Relaxed surfaces of Ti2GeSi3 (C2)

Miller indices refer to the conventional cell with roughly a = 4.8 Å, b = 8.3 Å, c = 4.9 Å, beta = 119.3°. A slab's termination, or an adsorbate's site, needn't be the most stable one. Unless it was free, the lattice is the bulk crystal's, which may come from another functional.

A (130) slab (4 Ge, 12 Si and 8 Ti atoms), relaxed in r2SCAN with the first 12 atoms held:
24
Lattice="4.9281 0 0 -1.3543 7.5719 0 0 0 22.304" pbc="T T F"
Si 3.657 2.136 6.229
Ti -0.052 4.718 6.231
Si 1.111 7.207 6.183
Ge 1.201 2.492 6.633
Si 2.402 5.164 6.729
Ti -1.336 7.556 6.769
Si 3.655 3.647 8.42
Ti 2.464 1.151 8.462
Si -0.082 6.197 8.459
Ti 1.191 4.052 9.033
Ge 2.383 6.567 9.02
Si 0 1.549 9.065
Si 1.285 0.152 10.769
Si 2.443 2.705 10.822
Ti 3.65 5.238 10.843
Ge -0.037 3.059 11.343
Ti 3.749 0.548 11.397
Si 1.185 5.692 11.5
Ti 1.281 1.706 13.052
Si 2.445 4.105 13.077
Si -1.171 6.787 13.064
Ti -0.031 4.569 13.623
Si 3.765 2.084 13.652
Ge 1.27 7.132 13.855

A (130) slab (4 Ge, 12 Si and 8 Ti atoms), relaxed in r2SCAN with the first 12 atoms held:
24
Lattice="4.9281 0 0 -1.3543 7.5719 0 0 0 22.304" pbc="T T F"
Ge 1.275 7.094 6.021
Si 3.778 2.064 6.177
Ti -0.013 4.56 6.209
Ti 1.297 1.677 6.775
Si 2.462 4.095 6.756
Si -1.176 6.759 6.8
Si 1.191 5.602 8.42
Ti 3.737 0.533 8.451
Ge 0 3.048 8.464
Si 2.464 2.679 9.025
Ti 3.655 5.204 9.022
Si 1.273 0.129 9.065
Si -0.01 1.53 10.792
Ge 2.407 6.538 10.824
Ti 1.197 3.995 10.865
Si -0.029 6.189 11.331
Ti 2.442 1.143 11.357
Si 3.662 3.582 11.471
Si 2.414 5.151 13.103
Ti -1.315 7.515 13.052
Ge 1.202 2.453 13.256
Si 3.648 2.062 13.628
Ti -0.033 4.712 13.593
Si 1.13 7.21 13.642

A (130) slab with H added as an adsorbate (8 Ge, 1 H, 24 Si and 16 Ti atoms), relaxed in r2SCAN with the first 24 atoms held:
49
Lattice="3.5738 7.5719 0 -6.2824 7.5719 0 0 0 22.304" pbc="T T F"
Ge -3.653 7.094 6.021
Ge 1.275 7.094 6.021
Si -1.15 2.064 6.177
Ti -0.013 4.56 6.209
Si -2.505 9.636 6.177
Ti -1.367 12.132 6.209
Si -2.467 4.095 6.756
Si -1.176 6.759 6.8
Ti -4.985 9.249 6.775
Ti -0.057 9.249 6.775
Si -3.821 11.667 6.756
Si -2.53 14.331 6.8
Si -3.737 5.602 8.42
Si 1.191 5.602 8.42
Ge 0 3.048 8.464
Ti -2.546 8.105 8.451
Ti 2.383 8.105 8.451
Ge -1.354 10.62 8.464
Ti -1.273 5.204 9.022
Si -3.818 10.251 9.025
Si 1.11 10.251 9.025
Ti -2.627 12.776 9.022
Si -5.01 7.701 9.065
Si -0.082 7.701 9.065
Si -0.016 1.512 10.81
Ti 1.177 3.967 10.838
Ge -2.52 6.538 10.822
Ge 2.408 6.544 10.823
Si -1.356 9.104 10.795
Ti -0.166 11.578 10.878
Si -4.969 6.215 11.321
Si -0.028 6.161 11.346
Ti -3.822 8.729 11.316
Ti 1.072 8.702 11.398
Si -2.625 11.164 11.435
Si -1.286 3.554 11.502
Si 2.347 5.063 13.012
Ti -1.299 7.523 13.037
Si -2.517 5.158 13.109
Ti -2.661 14.973 13.176
Ge -5.073 9.97 13.274
Ge -0.171 10.06 13.299
Si -1.27 2.04 13.642
Ti -0.053 4.658 13.596
Si -3.733 7.288 13.596
Si -2.646 9.616 13.635
Ti -1.44 12.39 13.605
Si 1.103 7.131 13.668
H -2.467 13.644 14.524

A (130) slab with H added as an adsorbate (8 Ge, 1 H, 24 Si and 16 Ti atoms), relaxed in r2SCAN with the first 24 atoms held:
49
Lattice="3.5738 7.5719 0 -6.2824 7.5719 0 0 0 22.304" pbc="T T F"
Ge -3.653 7.094 6.021
Ge 1.275 7.094 6.021
Si -1.15 2.064 6.177
Ti -0.013 4.56 6.209
Si -2.505 9.636 6.177
Ti -1.367 12.132 6.209
Si -2.467 4.095 6.756
Si -1.176 6.759 6.8
Ti -4.985 9.249 6.775
Ti -0.057 9.249 6.775
Si -3.821 11.667 6.756
Si -2.53 14.331 6.8
Si -3.737 5.602 8.42
Si 1.191 5.602 8.42
Ge 0 3.048 8.464
Ti -2.546 8.105 8.451
Ti 2.383 8.105 8.451
Ge -1.354 10.62 8.464
Ti -1.273 5.204 9.022
Si -3.818 10.251 9.025
Si 1.11 10.251 9.025
Ti -2.627 12.776 9.022
Si -5.01 7.701 9.065
Si -0.082 7.701 9.065
Si -0.004 1.523 10.792
Ti 1.202 3.987 10.849
Ge -2.534 6.544 10.81
Ge 2.405 6.53 10.818
Si -1.344 9.088 10.804
Ti -0.172 11.575 10.875
Si -0.057 6.176 11.299
Si -1.266 3.608 11.39
Si -4.978 6.2 11.362
Ti -3.829 8.71 11.351
Ti 1.104 8.683 11.453
Si -2.618 11.135 11.458
Si -2.538 5.154 13.11
Ti -1.33 7.503 13.061
Ti 3.542 7.541 13.079
Si -3.871 12.637 13.093
Ge -5.028 10.001 13.281
Ge -0.167 10.008 13.31
Si -1.209 2.303 13.481
Ti -0.059 4.681 13.537
Si 1.098 7.034 13.636
Si -3.845 7.207 13.643
Ti -1.398 12.263 13.606
Si -2.621 9.625 13.651
H 2.26 7.563 14.623

A (130) slab with H added as an adsorbate (8 Ge, 1 H, 24 Si and 16 Ti atoms), relaxed in r2SCAN with the first 24 atoms held:
49
Lattice="3.5738 7.5719 0 -6.2824 7.5719 0 0 0 22.304" pbc="T T F"
Si -1.271 2.136 6.229
Ti -0.052 4.718 6.231
Si -3.818 7.207 6.183
Si 1.111 7.207 6.183
Si -2.625 9.708 6.229
Ti -1.406 12.29 6.231
Ge -5.082 10.064 6.633
Ge -0.154 10.064 6.633
Si -2.526 5.164 6.729
Si 2.402 5.164 6.729
Ti -6.264 7.556 6.769
Ti -1.336 7.556 6.769
Si -1.273 3.647 8.42
Si -2.627 11.219 8.42
Si -5.01 6.197 8.459
Si -0.082 6.197 8.459
Ti -3.818 8.723 8.462
Ti 1.11 8.723 8.462
Ti 1.191 4.052 9.033
Ge -2.546 6.567 9.02
Ge 2.383 6.567 9.02
Ti -0.163 11.624 9.033
Si 0 1.549 9.065
Si -1.354 9.12 9.065
Si -0.077 7.722 10.769
Si -4.985 7.75 10.789
Si -3.834 10.278 10.828
Si 1.093 10.273 10.819
Ti -2.606 12.838 10.809
Ti -1.267 5.225 10.853
Ge -0.027 3.032 11.327
Ti 2.378 8.104 11.351
Ge -1.388 10.659 11.354
Si -3.722 5.723 11.539
Si 1.192 5.674 11.45
Ti -2.512 8.134 11.453
Ti -0.091 9.263 13.033
Si -3.761 11.779 12.984
Si -2.475 4.101 13.074
Si -1.124 6.747 13.099
Si -2.548 14.402 13.076
Ti -5.012 9.396 13.179
Si -1.24 2.004 13.601
Ti 0.028 4.442 13.622
Ti -1.362 12.192 13.634
Si -2.492 9.741 13.684
Ge -3.687 7.135 13.859
Ge 1.3 7.155 13.905
H 1.106 3.179 14.501

A (130) slab with H added as an adsorbate (8 Ge, 1 H, 24 Si and 16 Ti atoms), relaxed in r2SCAN with the first 24 atoms held:
49
Lattice="3.5738 7.5719 0 -6.2824 7.5719 0 0 0 22.304" pbc="T T F"
Ge -3.653 7.094 6.021
Ge 1.275 7.094 6.021
Si -1.15 2.064 6.177
Ti -0.013 4.56 6.209
Si -2.505 9.636 6.177
Ti -1.367 12.132 6.209
Si -2.467 4.095 6.756
Si -1.176 6.759 6.8
Ti -4.985 9.249 6.775
Ti -0.057 9.249 6.775
Si -3.821 11.667 6.756
Si -2.53 14.331 6.8
Si -3.737 5.602 8.42
Si 1.191 5.602 8.42
Ge 0 3.048 8.464
Ti -2.546 8.105 8.451
Ti 2.383 8.105 8.451
Ge -1.354 10.62 8.464
Ti -1.273 5.204 9.022
Si -3.818 10.251 9.025
Si 1.11 10.251 9.025
Ti -2.627 12.776 9.022
Si -5.01 7.701 9.065
Si -0.082 7.701 9.065
Si 0.004 1.529 10.786
Ti 1.193 4.012 10.827
Ge -2.528 6.53 10.825
Ge 2.409 6.548 10.818
Si -1.364 9.101 10.78
Ti -0.164 11.55 10.879
Si -4.963 6.192 11.33
Si -0.036 6.176 11.322
Si -1.26 3.578 11.445
Ti 1.085 8.707 11.364
Si -2.637 11.185 11.449
Ti -3.826 8.71 11.461
Ti -1.295 7.487 13.018
Si -2.491 5.081 13.146
Ti -6.241 7.528 13.07
Ge 1.159 2.514 13.172
Si -3.853 12.684 13.154
Ge -0.15 9.987 13.308
Si -1.295 2.054 13.639
Ti -0.027 4.72 13.591
Si -3.817 7.049 13.584
Si 1.142 7.192 13.625
Ti -1.376 12.275 13.56
Si -2.569 9.692 13.697
H -2.884 9.63 15.166

A (130) slab with CO added as an adsorbate (1 C, 8 Ge, 1 O, 24 Si and 16 Ti atoms), relaxed in r2SCAN with the first 24 atoms held:
50
Lattice="3.5738 7.5719 0 -6.2824 7.5719 0 0 0 22.304" pbc="T T F"
Si -1.271 2.136 6.229
Ti -0.052 4.718 6.231
Si -3.818 7.207 6.183
Si 1.111 7.207 6.183
Si -2.625 9.708 6.229
Ti -1.406 12.29 6.231
Ge -5.082 10.064 6.633
Ge -0.154 10.064 6.633
Si -2.526 5.164 6.729
Si 2.402 5.164 6.729
Ti -6.264 7.556 6.769
Ti -1.336 7.556 6.769
Si -1.273 3.647 8.42
Si -2.627 11.219 8.42
Si -5.01 6.197 8.459
Si -0.082 6.197 8.459
Ti -3.818 8.723 8.462
Ti 1.11 8.723 8.462
Ti 1.191 4.052 9.033
Ge -2.546 6.567 9.02
Ge 2.383 6.567 9.02
Ti -0.163 11.624 9.033
Si 0 1.549 9.065
Si -1.354 9.12 9.065
Ti -1.259 5.243 10.805
Si -5.006 7.727 10.763
Si -0.061 7.717 10.762
Si -3.82 10.277 10.834
Si 1.101 10.279 10.816
Ti -2.629 12.793 10.828
Ge -1.355 10.642 11.347
Ge -0.019 3.065 11.364
Si -3.737 5.69 11.435
Ti -2.542 8.099 11.358
Ti 2.399 8.129 11.437
Si 1.21 5.709 11.563
Si -2.417 4.191 12.974
Si -1.176 6.778 13.048
Si -2.499 14.342 13.033
Ti -4.993 9.246 13.066
Si -3.801 11.646 13.089
Ti -0.111 9.321 13.16
Ti 0.01 4.59 13.649
Si -2.562 9.468 13.632
Si -1.136 2.169 13.671
Ti -1.312 12.118 13.736
Ge -3.635 7.072 13.825
Ge 1.253 7.051 13.879
C -0.798 10.245 14.762
O -1.107 11.201 15.517

A (130) slab with CO added as an adsorbate (1 C, 8 Ge, 1 O, 24 Si and 16 Ti atoms), relaxed in r2SCAN with the first 24 atoms held:
50
Lattice="3.5738 7.5719 0 -6.2824 7.5719 0 0 0 22.304" pbc="T T F"
Si -1.271 2.136 6.229
Ti -0.052 4.718 6.231
Si -3.818 7.207 6.183
Si 1.111 7.207 6.183
Si -2.625 9.708 6.229
Ti -1.406 12.29 6.231
Ge -5.082 10.064 6.633
Ge -0.154 10.064 6.633
Si -2.526 5.164 6.729
Si 2.402 5.164 6.729
Ti -6.264 7.556 6.769
Ti -1.336 7.556 6.769
Si -1.273 3.647 8.42
Si -2.627 11.219 8.42
Si -5.01 6.197 8.459
Si -0.082 6.197 8.459
Ti -3.818 8.723 8.462
Ti 1.11 8.723 8.462
Ti 1.191 4.052 9.033
Ge -2.546 6.567 9.02
Ge 2.383 6.567 9.02
Ti -0.163 11.624 9.033
Si 0 1.549 9.065
Si -1.354 9.12 9.065
Si -4.992 7.728 10.77
Si -0.065 7.731 10.771
Si -3.833 10.283 10.825
Si 1.09 10.277 10.814
Ti -2.628 12.816 10.841
Ti -1.275 5.25 10.854
Ge -0.037 3.06 11.342
Ge -1.38 10.639 11.344
Ti -2.529 8.123 11.397
Ti 2.398 8.125 11.383
Si -3.737 5.695 11.516
Si 1.192 5.709 11.507
Ti -0.061 9.276 13.035
Si -2.484 4.095 13.113
Si -1.158 6.804 13.099
Ti -4.989 9.281 13.051
Si -3.816 11.669 13.056
Si -2.518 14.373 13.067
Ti -1.382 12.137 13.644
Si -1.168 2.065 13.653
Ti -0.037 4.568 13.657
Si -2.5 9.636 13.658
Ge -3.668 7.138 13.874
Ge 1.284 7.168 13.883
C -1.092 4.969 15.4
O -1.646 5.169 16.387

A (110) slab (6 Ge, 18 Si and 12 Ti atoms), relaxed in r2SCAN with the first 17 atoms held:
36
Lattice="4.9281 0 0 2.3825 9.3402 0 0 0 25.9832" pbc="T T F"
Ge 6.339 7.045 6.319
Si 4.764 8.861 7.095
Si 3.557 4.035 7.204
Ti 6.091 4.718 7.399
Ti 7.27 9.293 7.428
Ti 3.617 6.556 8.225
Ti 2.455 1.862 8.305
Si 4.942 2.434 8.334
Si 6.093 7.18 8.749
Si 2.464 4.343 9.558
Si 3.655 9.013 9.558
Ge 3.737 0.273 9.861
Ge 4.928 4.943 9.861
Si 1.273 2.11 10.79
Si 2.464 6.78 10.79
Ti 3.737 2.766 11.122
Ti 4.928 7.436 11.122
Ti 1.269 4.608 12.058
Ti 2.454 9.276 12.09
Si 2.511 0.619 12.359
Si 3.723 5.28 12.381
Si 5.033 2.417 13.34
Si 6.224 7.106 13.349
Ge 2.562 3.011 13.618
Ge 3.727 7.718 13.702
Si 3.813 0.17 14.362
Si 5.047 4.881 14.443
Ti 2.582 5.499 14.963
Ti 1.364 0.878 15.058
Ti 3.846 2.734 15.797
Ti 5.106 7.375 15.821
Si 1.372 3.403 16.043
Si 2.689 7.848 16.378
Si 3.722 0.371 16.671
Si 4.486 5.08 16.828
Ge 1.719 5.948 17.732

A (110) slab (6 Ge, 18 Si and 12 Ti atoms), relaxed in r2SCAN with the first 19 atoms held:
36
Lattice="4.9281 0 0 2.3825 9.3402 0 0 0 25.9832" pbc="T T F"
Ge 1.711 5.989 5.773
Si 4.466 5.102 6.656
Si 3.684 0.394 6.809
Si 2.667 7.889 7.167
Si 1.371 3.42 7.437
Ti 3.843 2.749 7.693
Ti 5.089 7.393 7.691
Ti 1.372 0.887 8.449
Ti 2.577 5.522 8.534
Si 5.045 4.892 9.031
Si 3.844 0.163 9.111
Ge 2.546 3.041 9.861
Ge 3.737 7.711 9.861
Si 5.01 2.442 10.164
Si 6.201 7.112 10.164
Si 2.546 0.609 11.091
Si 3.737 5.279 11.091
Ti 1.273 4.635 11.416
Ti 2.464 9.305 11.416
Ti 3.737 2.785 12.364
Ti 4.938 7.452 12.359
Si 2.488 6.766 12.682
Si 1.267 2.118 12.769
Ge 3.747 0.299 13.629
Ge 4.906 4.932 13.64
Si 2.459 4.35 13.927
Si 3.684 9.025 13.928
Si 6.106 7.185 14.727
Ti 2.465 1.869 15.199
Si 4.953 2.442 15.179
Ti 3.625 6.568 15.263
Ti 6.096 4.728 16.091
Ti 7.284 9.293 16.058
Si 3.564 4.049 16.291
Si 4.776 8.864 16.39
Ge 6.347 7.052 17.165
